Relaxed structures from a DFT study of an O vacancy in amorphous In-Ga-Zn oxide (In:Ga:Zn = 4:2:3)

They can include metastable forms and reference structures, such as a clean host or a free molecule. Learned potentials proposed many of the starting structures, and made any amorphous part.

A periodic cell (Ga16In32O95Zn24, charge +2), relaxed in r2SCAN:
167
Lattice="12.8314 0 0 0 12.8314 0 0 0 12.8314" pbc="T T T"
O 11.534 1.518 0.037
O 4.783 2.706 0.125
O 5.588 10.236 0.126
In 6.727 1.716 0.283
O 0.697 12.164 0.272
O 12.4 4.41 0.415
O 2.187 9.092 0.357
O 9.478 12.389 0.517
Zn 4.133 8.977 0.631
O 8.617 2.8 0.697
Zn 0.428 1.242 0.757
Zn 8.211 6.209 0.755
O 5.702 0.071 1.04
In 3.685 0.943 1.151
O 1.929 2.139 1.191
In 1.762 4.204 1.178
O 7.592 7.918 1.25
O 11.887 7.099 1.443
O 2.119 6.337 1.481
In 10.095 1.498 1.637
Zn 5.191 3.921 1.646
Zn 11.498 9.064 1.57
In 1.628 10.762 1.589
O 6.676 5.173 1.715
O 9.332 5.253 2.064
In 5.623 10.998 2.126
O 3.466 11.619 2.058
Ga 7.965 3.876 2.347
In 11.405 4.859 2.285
O 6.58 2.571 2.352
O 4.982 8.829 2.388
O 11.284 12.648 2.35
O 3.511 4.119 2.546
In 9.342 11.554 2.452
Zn 6.298 6.981 2.632
O 0.391 9.355 2.635
O 11.001 2.869 2.938
In 0.711 7.236 2.856
Zn 8.365 8.741 2.855
O 10.16 9.617 2.919
Zn 3.432 5.964 2.974
O 7.573 10.539 3.004
O 0.592 4.984 3.054
O 8.692 0.596 3.236
O 3.997 1.277 3.287
O 1.132 11.88 3.438
Zn 5.971 1.124 3.51
Ga 12.327 12.623 3.814
O 7.922 7.135 3.872
Ga 9.202 5.844 4.046
O 11.013 6.102 4.005
O 5.025 6.324 4.019
O 5.545 12.046 3.999
Zn 3.56 2.936 4.134
O 2.497 7.27 4.084
O 8.664 4.009 4.171
In 3.327 12.242 4.159
In 4.239 8.433 4.286
O 1.693 2.67 4.513
Ga 0.828 4.245 4.694
In 0.68 10.058 4.662
O 2.931 10.132 4.741
Ga 8.298 0.78 5.033
In 10.622 2.759 4.997
O 0.179 7.865 4.96
Zn 10.291 9.825 4.968
O 11.642 11.237 4.958
O 12.352 1.084 5.144
O 6.082 8.722 5.077
O 6.879 1.979 5.247
In 6.735 10.668 5.228
O 12.093 4.034 5.637
Zn 5.107 5.242 5.593
Ga 1.237 1.475 5.819
O 4.297 3.463 5.902
Zn 7.724 3.696 5.86
In 11.393 6.898 5.913
O 8.606 9.49 5.893
O 2.196 12.774 5.878
O 9.838 1.106 5.976
O 9.316 6.499 6.03
O 1.713 5.135 6.08
In 1.803 7.187 6.148
In 7.464 7.541 6.051
O 7.768 12.247 6.104
Zn 11.294 12.632 6.441
O 6.856 5.316 6.461
O 5.041 10.829 6.479
Ga 3.334 10.11 6.6
Zn 5.564 2.058 6.701
O 3.556 8.22 6.655
O 11.208 8.898 6.671
O 1.103 10.181 6.726
O 9.452 3.573 6.883
O 4.381 0.79 7.441
O 1.339 2.438 7.429
In 2.951 4.07 7.531
Zn 9.547 5.4 7.6
O 4.425 5.656 7.568
Zn 9.601 9.518 7.614
In 12.62 3.968 7.651
Zn 1.687 12.017 7.656
O 11.528 5.829 7.78
Ga 12.7 9.285 7.764
O 10.159 11.548 7.824
Ga 8.457 12.262 7.827
O 12.625 12.664 7.942
Ga 4.638 7.461 7.967
O 0.824 7.722 7.987
O 6.431 7.885 7.991
O 3.162 10.856 8.279
In 5.172 11.79 8.299
O 6.469 2.777 8.357
In 6.331 4.84 8.54
O 7.213 11.163 8.532
O 11.681 2.404 8.646
In 9.607 2.528 8.655
O 8.35 0.917 8.922
O 1.362 4.841 8.858
Ga 3.714 1.387 9.053
O 8.358 5.23 9.074
Ga 0.346 1.318 9.185
O 9.05 8.615 9.211
Ga 11.53 11.727 9.247
O 2.113 0.481 9.292
O 11.91 9.884 9.319
In 0.097 6.431 9.414
O 3.591 3.169 9.468
In 7.034 9.393 9.588
O 4.033 7.824 9.675
O 5.174 0.565 9.906
Ga 6.8 1.554 9.866
Zn 3.38 9.677 9.895
O 5.195 10.488 10.127
O 5.422 5.255 10.396
In 8.729 6.737 10.408
Zn 1.946 3.842 10.475
O 12.562 12.74 10.518
O 11.778 5.163 10.617
O 1.76 10.295 10.631
O 0.708 2.418 10.712
O 9.847 2.839 10.728
O 10.259 11.63 10.684
Ga 5.198 6.983 10.901
In 10.244 9.503 10.876
O 6.884 7.738 10.981
In 1.736 12.272 11.148
O 6.933 2.908 11.191
O 0.625 7.361 11.32
Zn 4.606 3.815 11.377
O 8.202 10.059 11.447
O 7.117 0.319 11.488
In 11.783 3.197 11.465
O 10.302 7.562 11.499
Zn 8.547 11.958 11.624
Ga 8.546 3.604 11.736
In 5.322 11.95 11.703
Zn 0.634 9.339 11.8
O 2.631 4.749 12.029
O 8.752 5.362 12.002
O 3.45 12.78 12.129
In 11.777 6.36 12.331
In 2.396 6.89 12.355
In 11.462 12.153 12.416
O 4.4 7.281 12.496
Zn 7.099 9.024 12.634
O 11.713 9.931 12.594

A periodic cell (Ga16In32O95Zn24, charge +2), relaxed in HSE06:
167
Lattice="12.8314 0 0 0 12.8314 0 0 0 12.8314" pbc="T T T"
O 11.543 1.515 0.048
O 4.799 2.713 0.117
O 5.577 10.255 0.123
In 6.728 1.714 0.273
O 0.695 12.148 0.272
O 12.392 4.423 0.432
O 2.167 9.099 0.377
O 9.503 12.383 0.521
Zn 4.119 8.987 0.623
O 8.629 2.786 0.697
Zn 0.439 1.215 0.768
Zn 8.208 6.194 0.773
O 5.692 0.085 1.046
In 3.688 0.951 1.141
O 1.933 2.146 1.174
In 1.764 4.202 1.183
O 7.567 7.906 1.252
O 11.893 7.105 1.44
O 2.101 6.328 1.476
In 10.11 1.494 1.64
Zn 11.499 9.072 1.579
In 1.621 10.759 1.6
Zn 5.201 3.899 1.656
O 6.689 5.151 1.74
O 9.341 5.241 2.074
In 5.602 11.01 2.123
O 3.442 11.641 2.053
O 6.597 2.556 2.342
In 11.406 4.86 2.297
Ga 7.979 3.859 2.355
O 4.946 8.886 2.386
In 9.332 11.563 2.447
O 11.278 12.655 2.372
O 3.514 4.131 2.539
Zn 6.326 6.934 2.669
O 0.392 9.352 2.652
Zn 8.341 8.757 2.839
O 10.988 2.875 2.94
In 0.709 7.239 2.855
O 10.143 9.635 2.91
Zn 3.412 5.968 2.986
O 7.562 10.56 2.984
O 0.588 4.996 3.061
O 8.696 0.591 3.236
O 3.997 1.276 3.278
O 1.123 11.861 3.446
Zn 5.967 1.117 3.504
Ga 12.322 12.603 3.83
O 7.944 7.14 3.877
O 11.013 6.08 4.023
O 5.01 6.336 4.021
O 5.524 12.032 4.002
Zn 3.544 2.933 4.122
Ga 9.204 5.835 4.06
O 2.493 7.303 4.072
In 3.315 12.247 4.141
O 8.668 4.006 4.179
In 4.242 8.446 4.268
O 1.679 2.68 4.493
Ga 0.829 4.257 4.699
In 0.687 10.05 4.67
O 2.944 10.144 4.754
Ga 8.303 0.777 5.03
In 10.643 2.751 4.992
O 0.173 7.852 4.965
Zn 10.286 9.819 4.964
O 11.646 11.224 4.968
O 12.363 1.07 5.148
O 6.087 8.724 5.054
In 6.732 10.669 5.222
O 6.883 1.965 5.254
O 12.106 4.01 5.646
Zn 5.116 5.241 5.598
Ga 1.244 1.489 5.805
O 9.848 1.114 5.95
O 4.288 3.466 5.893
Zn 7.743 3.683 5.875
In 11.39 6.887 5.922
O 8.601 9.489 5.897
O 2.209 12.792 5.861
O 9.315 6.5 6.035
In 7.471 7.556 6.046
O 1.735 5.156 6.059
In 1.802 7.2 6.138
O 7.791 12.233 6.094
Zn 11.3 12.632 6.449
O 6.859 5.307 6.461
O 5.085 10.802 6.514
O 3.553 8.217 6.648
Ga 3.374 10.108 6.593
Zn 5.551 2.067 6.702
O 11.2 8.879 6.668
O 1.086 10.175 6.721
O 9.457 3.559 6.919
O 1.364 2.463 7.396
O 4.392 0.779 7.457
In 2.951 4.078 7.517
Zn 9.544 5.394 7.605
O 4.434 5.653 7.571
Zn 9.605 9.517 7.618
Zn 1.686 12.018 7.631
In 12.627 3.949 7.652
O 11.537 5.807 7.775
Ga 12.691 9.274 7.752
O 10.155 11.558 7.833
Ga 8.453 12.265 7.827
Ga 4.651 7.46 7.945
O 0.806 7.71 7.976
O 6.433 7.908 7.967
O 12.625 12.651 7.96
O 3.163 10.863 8.255
In 5.175 11.796 8.308
O 6.447 2.786 8.364
In 6.335 4.839 8.54
O 11.698 2.376 8.619
O 7.213 11.187 8.558
In 9.641 2.504 8.669
O 1.357 4.839 8.84
O 8.347 0.934 8.909
Ga 3.709 1.388 9.054
O 8.335 5.29 9.067
Ga 0.332 1.292 9.218
O 9.039 8.633 9.224
O 2.106 0.488 9.303
O 11.9 9.872 9.305
Ga 11.532 11.708 9.251
In 0.104 6.42 9.405
O 3.573 3.168 9.454
O 4.044 7.832 9.644
In 7.033 9.406 9.584
O 5.173 0.577 9.911
Ga 6.796 1.56 9.861
Zn 3.383 9.679 9.867
O 5.194 10.503 10.122
O 5.421 5.26 10.392
In 8.705 6.755 10.424
Zn 1.929 3.833 10.456
O 12.569 12.719 10.529
O 11.826 5.167 10.641
O 1.781 10.296 10.645
O 0.682 2.422 10.715
O 9.879 2.882 10.723
O 10.269 11.618 10.692
Ga 5.186 6.989 10.878
In 10.236 9.498 10.884
O 6.864 7.756 10.966
In 1.745 12.259 11.15
O 6.968 2.886 11.194
O 0.639 7.354 11.316
Zn 4.572 3.838 11.38
O 7.108 0.301 11.498
In 11.794 3.213 11.504
O 10.309 7.552 11.479
O 8.207 10.048 11.461
Zn 8.548 11.946 11.643
Ga 8.561 3.604 11.743
In 5.315 11.957 11.699
Zn 0.645 9.335 11.803
O 2.614 4.742 12.025
O 8.717 5.367 11.998
O 3.449 12.783 12.128
In 11.79 6.378 12.331
In 2.385 6.875 12.362
In 11.467 12.146 12.412
O 4.367 7.303 12.458
Zn 7.076 9.024 12.637
O 11.712 9.93 12.59

A periodic cell (Ga16In32O95Zn24, charge +2), relaxed in r2SCAN:
167
Lattice="12.8314 0 0 0 12.8314 0 0 0 12.8314" pbc="T T T"
O 11.534 1.531 0.05
O 4.748 2.712 0.147
O 5.571 10.233 0.14
In 6.694 1.728 0.295
O 0.707 12.124 0.296
O 12.376 4.416 0.449
O 2.179 9.052 0.386
Zn 4.128 8.958 0.643
O 9.533 12.38 0.571
O 8.598 2.805 0.712
Zn 8.189 6.203 0.759
O 5.673 0.081 1.061
In 3.622 0.955 1.164
Zn 0.255 1.054 1.209
O 1.801 2.069 1.206
In 1.711 4.141 1.192
O 7.587 7.915 1.262
O 2.084 6.29 1.496
O 11.866 7.103 1.451
In 10.097 1.537 1.642
Zn 11.49 9.067 1.56
In 1.626 10.73 1.606
Zn 5.167 3.92 1.667
O 6.65 5.168 1.724
O 9.302 5.264 2.083
In 5.59 11.003 2.135
O 3.45 11.607 2.075
O 11.565 0.059 2.287
In 11.377 4.882 2.311
O 6.572 2.561 2.373
Ga 7.944 3.883 2.364
O 4.977 8.818 2.401
In 9.296 11.534 2.45
O 3.476 4.087 2.553
Zn 6.275 6.978 2.636
O 0.368 9.347 2.651
In 0.692 7.225 2.865
Zn 8.35 8.737 2.871
O 10.15 9.65 2.915
O 10.965 2.908 2.98
Zn 3.396 5.934 2.985
O 7.541 10.529 3.012
O 0.56 4.981 3.085
O 8.822 0.568 3.274
O 3.957 1.27 3.303
Zn 5.923 1.135 3.531
O 1.146 11.859 3.482
O 7.891 7.144 3.891
Ga 12.365 12.653 3.879
O 10.978 6.134 4.018
O 4.998 6.306 4.019
O 5.535 12.054 4.01
Ga 9.171 5.852 4.068
O 2.477 7.261 4.09
Zn 3.533 2.93 4.158
O 8.626 4.023 4.19
In 3.315 12.226 4.184
In 4.222 8.414 4.291
O 1.666 2.665 4.539
Ga 0.809 4.246 4.72
In 0.66 10.045 4.676
O 2.921 10.113 4.756
O 11.605 11.265 4.941
Ga 8.305 0.778 5.047
In 10.61 2.779 5.039
O 0.163 7.859 4.977
Zn 10.269 9.842 4.986
O 6.047 8.722 5.116
O 12.346 1.101 5.212
O 6.875 1.964 5.25
In 6.713 10.666 5.244
Zn 5.093 5.243 5.606
O 12.076 4.07 5.673
Ga 1.242 1.48 5.864
O 4.292 3.456 5.914
Zn 7.7 3.696 5.878
In 11.373 6.899 5.934
O 8.587 9.489 5.899
O 2.192 12.774 5.907
O 9.821 1.126 6.019
O 1.728 5.132 6.083
O 9.294 6.506 6.052
In 7.44 7.543 6.076
O 7.782 12.232 6.1
In 1.788 7.183 6.163
O 6.835 5.319 6.479
O 5.018 10.861 6.48
Zn 11.275 12.648 6.471
Ga 3.333 10.096 6.61
Zn 5.561 2.055 6.716
O 3.543 8.209 6.676
O 11.188 8.912 6.674
O 1.079 10.184 6.734
O 9.425 3.587 6.899
O 4.378 0.793 7.464
O 1.335 2.446 7.463
In 2.946 4.073 7.546
Zn 9.525 5.407 7.623
O 4.417 5.655 7.59
Zn 9.578 9.518 7.626
In 12.601 3.979 7.689
Zn 1.691 12 7.681
O 11.502 5.841 7.812
Ga 12.68 9.289 7.774
O 10.15 11.549 7.84
Ga 8.444 12.259 7.836
Ga 4.624 7.46 7.994
O 0.8 7.725 7.995
O 6.415 7.895 8.015
O 12.627 12.643 7.951
O 3.156 10.828 8.293
In 5.156 11.79 8.317
O 6.471 2.776 8.366
O 7.198 11.152 8.523
O 11.658 2.361 8.575
In 6.311 4.835 8.564
In 9.598 2.516 8.659
O 8.336 0.909 8.936
O 1.359 4.87 8.852
Ga 3.71 1.391 9.077
O 8.332 5.245 9.091
Ga 0.346 1.32 9.158
O 9.034 8.63 9.23
O 2.115 0.471 9.303
O 11.905 9.886 9.335
Ga 11.524 11.728 9.26
In 0.082 6.443 9.436
O 3.585 3.175 9.477
In 7.022 9.401 9.613
O 4.024 7.829 9.703
O 5.176 0.569 9.927
Ga 6.796 1.556 9.883
Zn 3.369 9.683 9.929
O 5.19 10.499 10.148
O 5.409 5.253 10.424
In 8.714 6.745 10.425
Zn 1.925 3.858 10.466
O 12.557 12.751 10.52
O 0.69 2.44 10.643
O 11.814 5.131 10.641
O 9.859 2.847 10.727
O 1.772 10.329 10.682
O 10.252 11.641 10.7
Ga 5.188 6.982 10.925
In 10.243 9.508 10.897
O 6.871 7.746 11.006
O 6.934 2.902 11.21
In 1.722 12.317 11.192
O 0.621 7.363 11.338
Zn 4.552 3.837 11.409
O 7.123 0.313 11.523
In 11.804 3.161 11.518
O 10.317 7.552 11.478
O 8.205 10.065 11.482
Ga 8.553 3.599 11.742
In 5.315 11.959 11.727
Zn 8.559 11.963 11.665
Zn 0.636 9.344 11.813
O 2.61 4.721 12.045
O 8.751 5.36 12.013
O 3.455 12.808 12.139
In 11.77 6.346 12.341
In 2.38 6.864 12.384
In 11.493 12.188 12.395
O 4.389 7.253 12.525
O 11.704 9.935 12.594
Zn 7.089 9.03 12.656

A periodic cell (Ga16In32O95Zn24, charge +2), relaxed in HSE06:
167
Lattice="12.8314 0 0 0 12.8314 0 0 0 12.8314" pbc="T T T"
O 11.533 1.531 0.036
O 4.769 2.715 0.141
O 5.556 10.249 0.138
In 6.698 1.72 0.291
O 0.713 12.115 0.288
O 2.155 9.059 0.402
O 12.371 4.428 0.461
Zn 4.107 8.966 0.63
O 9.564 12.374 0.586
O 8.611 2.787 0.715
Zn 8.183 6.185 0.782
O 5.665 0.09 1.076
In 3.627 0.96 1.15
Zn 0.272 1.062 1.193
O 1.819 2.084 1.186
In 1.715 4.146 1.19
O 7.55 7.899 1.269
O 2.063 6.286 1.488
O 11.865 7.109 1.452
In 10.123 1.528 1.645
Zn 11.484 9.076 1.569
In 1.61 10.73 1.612
Zn 5.178 3.891 1.683
O 6.662 5.14 1.753
O 9.312 5.251 2.094
In 5.547 11.007 2.135
O 3.42 11.629 2.066
O 11.629 0.118 2.286
In 11.38 4.884 2.32
O 6.591 2.538 2.368
Ga 7.962 3.86 2.374
O 4.928 8.87 2.397
In 9.232 11.525 2.428
O 3.478 4.101 2.547
Zn 6.298 6.925 2.676
O 0.362 9.347 2.666
In 0.687 7.231 2.862
Zn 8.319 8.739 2.86
O 10.116 9.673 2.901
O 10.941 2.92 2.984
Zn 3.37 5.94 2.997
O 7.502 10.533 2.994
O 0.558 4.996 3.092
O 8.845 0.546 3.276
O 3.953 1.269 3.291
Zn 5.913 1.119 3.527
O 1.142 11.831 3.499
O 7.91 7.139 3.897
Ga 12.369 12.642 3.885
O 10.979 6.105 4.042
O 4.978 6.316 4.022
O 5.504 12.034 4.019
Zn 3.517 2.927 4.146
Ga 9.174 5.838 4.082
O 2.468 7.296 4.078
O 8.626 4.018 4.199
In 3.292 12.235 4.165
In 4.222 8.425 4.275
O 1.655 2.678 4.528
Ga 0.812 4.262 4.726
In 0.666 10.038 4.685
O 2.94 10.128 4.778
O 11.605 11.259 4.936
Ga 8.315 0.769 5.045
In 10.633 2.77 5.037
O 0.155 7.85 4.982
Zn 10.259 9.848 4.982
O 6.056 8.716 5.081
O 12.359 1.087 5.216
In 6.71 10.662 5.239
O 6.882 1.942 5.254
Zn 5.098 5.239 5.612
O 12.094 4.04 5.684
Ga 1.246 1.496 5.857
O 4.283 3.456 5.909
Zn 7.719 3.68 5.894
In 11.367 6.895 5.943
O 8.579 9.487 5.902
O 2.21 12.8 5.895
O 9.833 1.133 5.996
O 1.753 5.156 6.062
O 9.291 6.509 6.056
In 7.444 7.552 6.07
O 7.807 12.214 6.091
In 1.783 7.199 6.154
O 6.838 5.308 6.476
O 5.082 10.809 6.535
Zn 11.283 12.644 6.474
Ga 3.385 10.093 6.607
Zn 5.551 2.061 6.718
O 3.54 8.204 6.668
O 11.176 8.899 6.67
O 1.054 10.182 6.729
O 9.434 3.573 6.931
O 1.353 2.467 7.444
O 4.397 0.777 7.481
In 2.945 4.083 7.535
Zn 9.523 5.402 7.626
O 4.427 5.651 7.594
Zn 9.579 9.519 7.631
In 12.606 3.962 7.694
Zn 1.686 11.999 7.654
O 11.511 5.822 7.803
Ga 12.666 9.281 7.763
O 10.148 11.559 7.849
Ga 8.445 12.264 7.836
Ga 4.636 7.458 7.972
O 0.778 7.716 7.984
O 6.418 7.913 7.99
O 12.627 12.637 7.965
O 3.158 10.838 8.267
In 5.166 11.794 8.334
O 6.454 2.787 8.371
O 11.672 2.345 8.567
In 6.317 4.838 8.562
O 7.206 11.182 8.562
In 9.627 2.501 8.674
O 1.353 4.87 8.837
O 8.336 0.927 8.924
Ga 3.71 1.389 9.077
O 8.311 5.307 9.083
Ga 0.34 1.3 9.183
O 9.026 8.649 9.247
O 2.114 0.477 9.312
O 11.894 9.876 9.326
Ga 11.529 11.713 9.266
In 0.087 6.434 9.427
O 3.572 3.172 9.463
In 7.024 9.413 9.609
O 4.034 7.836 9.671
O 5.181 0.582 9.934
Ga 6.796 1.562 9.877
Zn 3.373 9.686 9.899
O 5.192 10.51 10.143
O 5.407 5.257 10.416
In 8.694 6.762 10.443
Zn 1.918 3.853 10.45
O 12.569 12.732 10.525
O 0.669 2.45 10.642
O 9.879 2.895 10.721
O 11.846 5.145 10.661
O 1.79 10.327 10.689
O 10.267 11.632 10.714
Ga 5.176 6.988 10.9
In 10.238 9.505 10.909
O 6.852 7.763 10.989
O 6.963 2.878 11.214
In 1.735 12.302 11.19
O 0.631 7.357 11.332
Zn 4.534 3.85 11.408
O 7.117 0.294 11.54
In 11.81 3.178 11.536
O 10.315 7.546 11.475
O 8.213 10.054 11.504
In 5.314 11.962 11.725
Zn 8.567 11.952 11.68
Ga 8.562 3.598 11.753
Zn 0.646 9.341 11.814
O 2.599 4.72 12.04
O 8.702 5.364 12.01
O 3.46 12.809 12.133
In 11.782 6.364 12.343
In 2.368 6.854 12.387
In 11.508 12.186 12.394
O 4.355 7.277 12.482
O 11.704 9.935 12.593
Zn 7.063 9.027 12.659

A periodic cell (Ga16In32O95Zn24, charge +2), relaxed in r2SCAN:
167
Lattice="12.8314 0 0 0 12.8314 0 0 0 12.8314" pbc="T T T"
Zn 0.608 1.516 0.175
O 4.798 2.656 0.161
O 5.589 10.334 0.217
O 0.728 12.327 0.225
O 2.187 9.459 0.255
In 6.74 1.729 0.368
O 12.363 4.495 0.373
O 9.481 12.424 0.57
O 8.649 2.656 0.704
Zn 4.034 9.083 0.667
O 6.11 5.694 0.867
Zn 8.155 6.033 0.889
O 1.979 2.285 1.09
In 1.738 4.355 1.116
In 3.695 1.027 1.225
O 2.16 6.481 1.208
O 7.718 7.869 1.305
Zn 5.198 4.091 1.533
O 11.835 7.142 1.461
O 5.845 0.326 1.609
In 10.321 1.604 1.624
Zn 11.469 9.137 1.572
In 1.582 10.94 1.589
O 3.454 11.743 2.117
In 5.556 11.088 2.208
O 9.048 5.063 2.282
In 11.296 5.071 2.295
O 6.513 2.958 2.438
O 4.929 8.849 2.438
O 11.224 12.671 2.416
O 3.506 4.255 2.494
Zn 6.195 7.174 2.497
In 9.284 11.594 2.481
O 0.397 9.426 2.584
In 0.806 7.338 2.678
Ga 8.265 3.359 2.796
Zn 3.468 6.123 2.826
O 7.482 10.442 2.815
O 11.156 3.075 2.891
Zn 8.475 8.69 2.89
O 10.159 9.668 2.942
O 0.559 5.159 3.012
O 3.941 1.349 3.389
O 8.932 1.633 3.407
Zn 5.908 1.277 3.496
O 1.115 11.906 3.482
Ga 12.299 12.635 3.846
O 10.784 6.268 3.999
O 5.034 6.412 4.03
O 7.714 7.224 3.98
O 2.51 7.359 4.004
Zn 3.459 3.069 4.075
Ga 8.996 5.901 4.227
O 5.45 11.947 4.213
In 3.283 12.3 4.228
O 1.587 2.702 4.42
In 4.291 8.485 4.388
O 8.714 4.072 4.535
O 8.895 11.919 4.517
Ga 0.666 4.253 4.586
In 0.613 10.043 4.644
In 10.491 2.693 4.904
O 0.137 7.916 4.911
O 2.917 10.151 4.859
Zn 10.134 10.145 5.018
O 11.727 11.261 5.044
O 12.225 1.124 5.145
In 7.053 10.791 5.062
Ga 8.272 0.713 5.226
O 6.863 1.981 5.231
O 11.965 3.998 5.572
Zn 5.082 5.252 5.598
O 5.868 9.111 5.56
Ga 1.131 1.547 5.763
O 2.106 0.025 5.884
O 4.243 3.482 5.87
In 11.263 7.04 5.88
O 1.601 5.063 6.023
In 1.71 7.084 6.025
O 8.542 9.489 5.985
Zn 7.696 3.692 6.151
O 9.178 6.62 6.151
In 7.268 7.629 6.195
O 9.743 1.18 6.295
O 6.759 5.38 6.548
O 7.248 12.44 6.531
Zn 11.22 12.662 6.49
Zn 5.534 2.069 6.659
O 3.445 8.066 6.723
O 11.153 8.988 6.704
Ga 2.913 9.836 6.685
O 1.062 10.239 6.829
O 9.433 3.649 7.099
O 4.419 0.696 7.367
O 1.279 2.449 7.392
In 2.873 4.021 7.491
In 12.518 3.981 7.574
Zn 1.72 12.098 7.64
Zn 9.509 5.482 7.705
O 4.324 5.556 7.711
O 11.505 5.884 7.713
Zn 9.534 9.461 7.705
Ga 12.62 9.284 7.81
O 0.766 7.734 7.878
O 10.085 11.533 7.874
O 3.491 10.873 8.012
Ga 8.37 12.18 7.987
O 12.574 12.673 7.968
In 5.374 11.791 8.2
Ga 4.316 7.313 8.296
O 6.132 7.766 8.251
O 6.428 2.842 8.355
In 9.644 2.339 8.616
O 7.207 10.902 8.607
In 6.261 4.954 8.683
O 11.736 2.463 8.797
O 1.291 4.788 8.837
Ga 3.746 1.314 8.983
O 8.3 0.832 9.102
Ga 0.323 1.276 9.246
O 8.269 5.37 9.151
O 2.127 0.437 9.27
In 0.11 6.459 9.34
O 8.991 8.568 9.307
Ga 11.498 11.719 9.282
O 3.568 3.074 9.444
O 11.84 9.873 9.366
O 5.226 0.498 9.822
O 3.302 7.698 9.751
In 6.919 9.162 9.769
Ga 6.765 1.627 9.868
Zn 3.349 9.623 9.886
O 5.124 10.38 10.12
Zn 1.914 3.771 10.405
O 1.683 10.352 10.384
O 12.584 12.71 10.524
O 5.385 5.24 10.628
O 11.727 5.267 10.558
In 8.866 6.682 10.569
O 9.816 2.838 10.674
O 10.227 11.673 10.732
O 0.722 2.347 10.869
In 10.187 9.543 10.938
O 6.947 2.88 11.235
O 0.669 7.403 11.25
In 1.796 12.224 11.166
In 11.723 3.305 11.349
O 7.048 7.595 11.298
Zn 4.505 3.701 11.382
O 8.143 10.09 11.506
O 10.364 7.629 11.615
In 5.292 11.858 11.611
O 6.986 0.262 11.659
Zn 0.685 9.383 11.738
Zn 8.514 11.997 11.708
Ga 8.582 3.523 11.806
In 2.626 6.842 11.817
O 2.666 4.712 11.911
Ga 5.771 6.431 11.973
O 8.896 5.266 12.141
O 3.521 12.794 12.174
In 11.896 6.429 12.319
O 4.415 7.558 12.403
In 11.474 12.2 12.447
O 11.754 9.999 12.6
O 11.552 1.573 12.75
Zn 7.15 9.11 12.819
